Relaxed structures from a DFT study of Rh on Pd's site in free-standing monolayer PdS2 (pentagonal)

They can include metastable forms and reference structures, such as a clean host or a free molecule. Learned potentials proposed many of the starting structures, and made any amorphous part.

A slab (Pd23RhS48, net moment 1 μB), relaxed in rev-vdW-DF2:
72
Lattice="16.3053 11.1023 0 -16.3053 11.1023 0 0 0 17" pbc="T T F"
S -1.168 1.237 7.832
S -2.761 4.012 7.82
S 2.719 4.029 7.821
S -6.579 6.787 7.838
S -1.15 6.794 7.807
S 4.304 6.798 7.828
S 9.73 6.79 7.848
S -8.17 9.562 7.845
S -2.74 9.567 7.821
S 2.703 9.572 7.83
S -6.57 12.342 7.83
S -1.14 12.343 7.831
S -8.171 15.117 7.842
S -2.737 15.118 7.846
S 8.13 9.566 7.85
S 13.561 9.564 7.853
S -12.035 12.327 7.897
S 4.295 12.345 7.859
S 9.723 12.339 7.855
S 2.699 15.118 7.877
S 8.125 15.114 7.851
S -1.142 17.889 7.868
S 4.289 17.893 7.901
S -13.596 9.598 7.976
Pd -0.593 3.402 8.453
Pd 4.864 3.396 8.494
Pd -8.731 6.172 8.513
Pd -3.302 6.174 8.481
Pd 2.14 6.178 8.463
Pd 7.573 6.174 8.5
Pd -6.011 8.948 8.488
Pd -0.583 8.949 8.471
Pd 10.285 8.948 8.511
Pd 4.855 8.952 8.499
Rh -14.17 11.724 8.51
Pd -8.72 11.723 8.506
Pd -3.296 11.724 8.487
Pd 2.136 11.724 8.501
Pd 7.568 11.724 8.512
Pd 12.992 11.725 8.5
Pd -6.013 14.5 8.496
Pd -0.583 14.496 8.507
Pd 4.855 14.499 8.528
Pd 10.283 14.5 8.505
Pd -3.301 17.274 8.51
Pd 2.131 17.27 8.546
Pd -0.592 20.052 8.521
Pd -11.44 8.944 8.555
S 1.561 2.75 9.04
S -0.001 0.019 9.121
S -0.019 5.557 9.103
S 5.414 5.56 9.145
S -3.854 8.334 9.141
S 1.572 8.332 9.126
S -5.45 11.108 9.143
S -0.023 11.103 9.141
S -3.865 2.785 9.152
S -5.455 5.559 9.152
S -9.27 8.332 9.178
S 7.009 8.332 9.161
S -10.863 11.107 9.18
S 5.412 11.107 9.17
S 10.84 11.107 9.172
S -9.288 13.883 9.158
S -3.858 13.88 9.154
S 1.57 13.875 9.173
S 7.014 13.882 9.173
S -0.031 16.649 9.182
S -5.458 16.657 9.161
S 5.424 16.654 9.192
S -3.864 19.434 9.168
S 1.553 19.418 9.193

A slab (Pd23RhS48, charge -1), relaxed in rev-vdW-DF2:
72
Lattice="16.3053 11.1023 0 -16.3053 11.1023 0 0 0 17" pbc="T T F"
S -1.154 1.229 7.804
S -2.75 4.021 7.81
S 2.699 4.015 7.85
S 9.729 6.786 7.85
S 13.576 9.575 7.824
S 9.723 12.338 7.85
S 2.698 15.119 7.849
S 8.128 15.119 7.843
S -1.149 17.883 7.838
S -6.583 6.794 7.858
S -1.135 6.788 7.85
S 4.3 6.793 7.858
S -13.594 9.612 7.87
S -8.176 9.558 7.875
S -2.737 9.562 7.859
S 2.694 9.564 7.86
S 8.131 9.568 7.853
S -12.052 12.348 7.892
S -6.575 12.344 7.854
S -1.141 12.337 7.854
S 4.291 12.342 7.856
S -8.178 15.11 7.875
S -2.736 15.115 7.858
S 4.279 17.915 7.867
Pd -0.583 3.387 8.457
Pd 4.852 3.401 8.525
Pd -8.737 6.174 8.514
Pd -3.297 6.173 8.497
Pd 2.144 6.171 8.506
Pd 7.573 6.174 8.515
Pd -6.014 8.95 8.518
Pd -0.58 8.946 8.514
Pd 10.288 8.948 8.5
Pd -11.451 8.958 8.543
Pd 4.851 8.952 8.513
Rh -14.169 11.724 8.496
Pd -8.729 11.718 8.522
Pd -3.296 11.721 8.512
Pd 2.136 11.724 8.512
Pd 7.568 11.727 8.509
Pd 13.002 11.73 8.484
Pd -6.016 14.5 8.519
Pd -0.579 14.497 8.509
Pd 4.852 14.502 8.505
Pd 10.286 14.498 8.494
Pd -3.301 17.274 8.502
Pd 2.128 17.278 8.506
Pd -0.581 20.047 8.478
S 1.56 2.732 9.126
S -3.856 2.788 9.133
S -0.008 5.53 9.14
S -16.285 11.102 9.103
S -3.853 19.442 9.139
S -5.45 5.551 9.154
S 5.42 5.563 9.174
S -9.285 8.326 9.196
S -3.856 8.328 9.172
S 1.573 8.327 9.17
S 7.008 8.332 9.164
S -10.881 11.117 9.193
S -5.453 11.11 9.166
S -0.019 11.105 9.167
S 5.413 11.111 9.17
S 10.849 11.106 9.16
S -9.306 13.871 9.184
S -3.859 13.88 9.169
S 1.578 13.885 9.162
S 7.01 13.888 9.159
S -5.457 16.662 9.171
S -0.028 16.658 9.158
S 5.407 16.663 9.161
S 1.573 19.436 9.153
